Relaxed structures: Fm-3m Pd(100) on I4/mmm Gd2BiO2(001)

2 cells of Pd(100) on 1 of Gd2BiO2(001), with [010] along [010]; the film is strained by −0.4% and −0.4% in the plane and +0.7% along its normal. The learned potential PET-MAD placed the film on the substrate, for up to three pairs of terminations. DFT then relaxed up to 6 Å on each side of the interface, with the rest of the substrate held and the rest of the film rigid, and the same atoms of each slab alone.

The interface (Bi2Gd4O4Pd12), relaxed in r2SCAN+rVV10:
22
Lattice="3.8821 0 0 0 3.8821 0 0 0 38.4" pbc="T T F"
Bi 3.873 0 7.52
Gd 1.93 1.942 9.983
O 1.932 0.001 11.087
O 3.873 1.942 11.087
Gd 3.871 0.003 12.166
Bi 1.941 1.941 14.366
Gd 3.881 3.879 16.642
O 3.881 1.938 17.746
O 1.94 3.879 17.746
Gd 1.94 1.937 18.894
Pd 0.002 1.931 21.24
Pd 1.944 3.872 21.24
Pd 1.943 1.931 23.225
Pd 0.002 3.872 23.196
Pd 0.002 1.93 25.171
Pd 1.943 3.871 25.171
Pd 1.943 1.93 27.112
Pd 0.002 3.871 27.112
Pd 0.002 1.929 29.056
Pd 1.943 3.87 29.056
Pd 1.942 1.928 30.987
Pd 0.001 3.869 30.987

The strained slab of Fm-3m Pd(100) alone (Pd12), relaxed in r2SCAN+rVV10:
12
Lattice="3.8821 0 0 0 3.8821 0 0 0 23.04" pbc="T T F"
Pd 0.003 1.928 6.654
Pd 1.944 3.869 6.655
Pd 1.943 1.928 8.601
Pd 0.003 3.869 8.601
Pd 0.002 1.927 10.549
Pd 1.943 3.868 10.549
Pd 1.943 1.927 12.491
Pd 0.002 3.868 12.491
Pd 0.001 1.926 14.435
Pd 1.942 3.867 14.435
Pd 1.942 1.925 16.366
Pd 0.001 3.866 16.366

The interface (Bi2Gd4O4Pd12), relaxed in r2SCAN+rVV10:
22
Lattice="3.8821 0 0 0 3.8821 0 0 0 35.84" pbc="T T F"
Gd 1.939 1.944 6.764
O 1.94 0.002 7.718
O 3.88 1.944 7.715
Gd 3.878 0.002 8.938
Bi 1.941 1.941 10.989
Gd 0 0.001 13.046
O 1.941 0.001 14.227
O 0 1.942 14.227
Gd 1.941 1.942 15.305
Bi 3.881 3.881 17.536
Pd 3.881 1.94 19.418
Pd 1.94 3.881 19.418
Pd 1.94 1.94 21.419
Pd 3.881 3.881 21.368
Pd 3.881 1.94 23.365
Pd 1.94 3.881 23.365
Pd 1.94 1.939 25.315
Pd 3.881 3.88 25.315
Pd 3.881 1.938 27.259
Pd 1.94 3.879 27.259
Pd 1.939 1.938 29.19
Pd 3.88 3.879 29.19
